Relaxed structures: P63/mmc Cd(0001) on Fd-3m LiGa(111)

9 cells of Cd(0001) on 4 of LiGa(111), with [1-210] along [10-1]; the film is strained by −2.9% and −2.9% in the plane and +6.3% along its normal. The learned potential PET-MAD placed the film on the substrate, for up to three pairs of terminations. DFT then relaxed up to 6 Å on each side of the interface, with the rest of the substrate held and the rest of the film rigid, and the same atoms of each slab alone.

The interface (Cd45Ga32Li32), relaxed in r2SCAN+rVV10:
109
Lattice="8.682 0 0 -4.341 7.5188 0 0 0 40.96" pbc="T T F"
Li 4.338 0.001 6.627
Li 8.679 0.001 6.627
Li 2.167 3.76 6.627
Li 6.508 3.76 6.627
Ga 2.169 1.25 7.67
Ga 6.51 1.25 7.67
Ga -0.001 5.01 7.67
Ga 4.34 5.01 7.67
Ga 0 2.504 8.384
Ga 4.341 2.504 8.384
Ga -2.17 6.263 8.384
Ga 2.171 6.263 8.384
Li 2.168 3.758 9.361
Li 6.509 3.758 9.361
Li -0.003 7.517 9.361
Li 4.338 7.517 9.361
Li 2.166 1.25 10.314
Li 6.507 1.25 10.314
Li -0.005 5.01 10.314
Li 4.336 5.01 10.314
Ga -0.001 2.504 11.193
Ga 4.34 2.504 11.193
Ga -2.171 6.263 11.193
Ga 2.17 6.263 11.193
Ga 0 0 12.08
Ga 4.341 0 12.08
Ga -2.171 3.759 12.08
Ga 2.171 3.759 12.08
Li 2.171 1.253 12.966
Li 6.511 1.253 12.966
Li 0 5.013 12.966
Li 4.341 5.013 12.966
Li 0 2.506 13.852
Li 4.341 2.506 13.852
Li -2.17 6.266 13.852
Li 2.171 6.266 13.852
Ga 0 0 14.738
Ga 4.341 0 14.738
Ga -2.171 3.759 14.738
Ga 2.171 3.759 14.738
Ga 6.55 1.238 15.614
Ga 2.196 1.25 15.661
Ga 0.042 4.984 15.652
Ga 4.375 4.999 15.653
Li 4.375 2.511 16.505
Li -2.163 6.251 16.488
Li 2.204 6.272 16.509
Li 0.012 2.502 16.552
Li -0.029 7.51 17.388
Li 0.026 0.014 17.525
Li -2.155 3.779 17.537
Li 2.208 3.789 17.543
Ga 6.474 1.259 18.297
Ga 2.155 1.313 18.433
Ga 0.009 5.021 18.416
Ga 4.367 5.06 18.458
Ga -2.078 6.328 19.145
Ga 2.215 6.279 19.149
Ga -0.068 2.472 19.218
Ga 4.386 2.548 19.153
Li 4.43 0.069 19.916
Li -2.222 3.986 20.33
Li -4.187 7.386 20.318
Li 2.153 3.718 20.372
Cd -0.942 1.983 21.904
Cd 4.649 1.983 21.904
Cd 1.867 6.824 21.888
Cd -1.389 6.728 21.984
Cd 0.337 4.488 22.801
Cd 1.878 1.846 22.883
Cd 3.269 4.415 22.978
Cd 6.146 4.26 23.107
Cd 4.575 6.983 23.096
Cd 6.178 1.142 24.556
Cd 0.398 6.185 25.385
Cd 3.35 1.109 25.525
Cd -2.485 6.152 25.518
Cd 0.334 1.14 25.597
Cd 1.822 3.619 25.553
Cd -1.069 3.585 25.658
Cd 4.734 3.575 25.674
Cd 3.209 6.184 25.67
Cd -1.079 1.948 28.329
Cd 1.815 1.948 28.329
Cd 4.709 1.948 28.329
Cd -2.526 4.454 28.329
Cd 0.368 4.454 28.329
Cd 3.262 4.454 28.329
Cd -3.973 6.96 28.329
Cd -1.079 6.96 28.329
Cd 1.815 6.96 28.329
Cd 0.373 1.111 31.276
Cd 3.267 1.111 31.276
Cd 6.161 1.111 31.276
Cd -1.074 3.617 31.276
Cd 1.82 3.617 31.276
Cd 4.714 3.617 31.276
Cd -2.521 6.123 31.276
Cd 0.373 6.123 31.276
Cd 3.267 6.123 31.276
Cd -1.077 1.948 34.223
Cd 1.817 1.948 34.223
Cd 4.711 1.948 34.223
Cd -2.524 4.455 34.223
Cd 0.37 4.455 34.223
Cd 3.264 4.455 34.223
Cd -3.971 6.961 34.223
Cd -1.077 6.961 34.223
Cd 1.817 6.961 34.223

The strained slab of P63/mmc Cd(0001) alone (Cd45), relaxed in r2SCAN+rVV10:
45
Lattice="8.682 0 0 -4.341 7.5188 0 0 0 25.6" pbc="T T F"
Cd 1.853 1.976 7.144
Cd -2.488 4.482 7.138
Cd 0.407 4.481 7.137
Cd 3.299 4.482 7.136
Cd -3.934 6.988 7.143
Cd -1.042 6.989 7.14
Cd 1.854 6.989 7.146
Cd -1.041 1.975 7.153
Cd 4.748 1.975 7.154
Cd 0.401 6.156 9.948
Cd 0.402 1.144 9.962
Cd 3.295 1.144 9.96
Cd 6.189 1.144 9.977
Cd -1.046 3.651 9.958
Cd 1.848 3.651 9.977
Cd 4.742 3.651 9.956
Cd -2.493 6.156 9.963
Cd 3.296 6.156 9.961
Cd -1.036 1.974 12.789
Cd 1.858 1.974 12.789
Cd 4.752 1.974 12.789
Cd -2.483 4.48 12.789
Cd 0.411 4.48 12.789
Cd 3.305 4.48 12.789
Cd -3.93 6.986 12.789
Cd -1.036 6.986 12.789
Cd 1.858 6.986 12.789
Cd 0.416 1.136 15.735
Cd 3.31 1.136 15.735
Cd 6.204 1.136 15.735
Cd -1.031 3.643 15.735
Cd 1.863 3.643 15.735
Cd 4.757 3.643 15.735
Cd -2.478 6.149 15.735
Cd 0.416 6.149 15.735
Cd 3.31 6.149 15.735
Cd -1.034 1.974 18.682
Cd 1.86 1.974 18.682
Cd 4.754 1.974 18.682
Cd -2.481 4.48 18.682
Cd 0.413 4.48 18.682
Cd 3.307 4.48 18.682
Cd -3.928 6.987 18.682
Cd -1.034 6.987 18.682
Cd 1.86 6.987 18.682
